Relaxed point defects in NbVO5 (Pnma)

Each is one defect in a periodic cell, named by the atoms that it adds and removes. Nearby atoms may have rearranged, and its site needn't be the most stable one. Unless it was free, the lattice is the bulk crystal's, which may come from another functional.

One interstitial Cu atom (CuNb8O40V8), relaxed in r2SCAN with the lattice free:
57
Lattice="-0.027 -5.5421 -6.9756 0.03 -5.5386 6.9727 -11.9632 -16.6178 -0.0528" pbc="T T T"
O -10.421 -19.472 -5.964
O -6.876 -15.212 -4.729
Nb -11.272 -20.807 -4.639
O -4.438 -10.94 -4.552
Cu -1.755 -8.323 -4.575
O -9.554 -20.829 -3.702
V -4.144 -12.383 -3.744
O -2.458 -7.043 -3.405
O -0.095 -5.491 -3.433
V -7.784 -15.173 -3.284
O -7.528 -19.275 -2.544
O -7.531 -13.723 -2.491
O -7.349 -16.47 -2.307
O -5.088 -12.432 -2.302
Nb -0.639 -6.905 -2.294
O -11.009 -23.547 -1.293
O -11.083 -18.019 -1.296
O -1.438 -8.426 -1.215
Nb -6.694 -18.02 -1.126
Nb -6.655 -12.404 -1.118
O -1.534 -11.172 -1.06
O -1.536 -5.647 -1.037
O -8.448 -18.009 -0.273
O -8.41 -12.407 -0.189
V -1.831 -9.744 -0.223
V -1.911 -4.182 -0.222
O -6.093 -13.967 -0.15
V -10.136 -18.06 0.128
O -5.929 -16.763 0.064
O -3.589 -15.187 0.126
O -5.887 -11.186 0.08
V -10.073 -23.587 0.178
O -3.516 -9.669 0.184
O -10.471 -19.491 0.984
Nb -5.351 -15.224 1.035
O -10.556 -22.258 1.115
O -10.528 -16.746 1.112
Nb -5.242 -9.655 1.069
O -0.876 -9.699 1.197
O -1.019 -4.087 1.276
O -6.932 -15.295 2.21
O -4.658 -13.717 2.228
O -4.545 -8.149 2.24
Nb -11.118 -20.805 2.383
O -4.435 -10.973 2.45
V -4.153 -12.438 3.226
O -9.466 -20.849 3.279
O -11.913 -24.878 3.353
O -11.841 -19.332 3.404
O -0.043 -5.475 3.522
V -7.841 -15.194 3.664
O -2.441 -6.941 3.65
Nb -0.699 -6.942 4.542
O -7.405 -16.473 4.683
O -5.036 -12.488 4.687
O -1.444 -8.428 5.774
O -6.024 -13.979 6.836
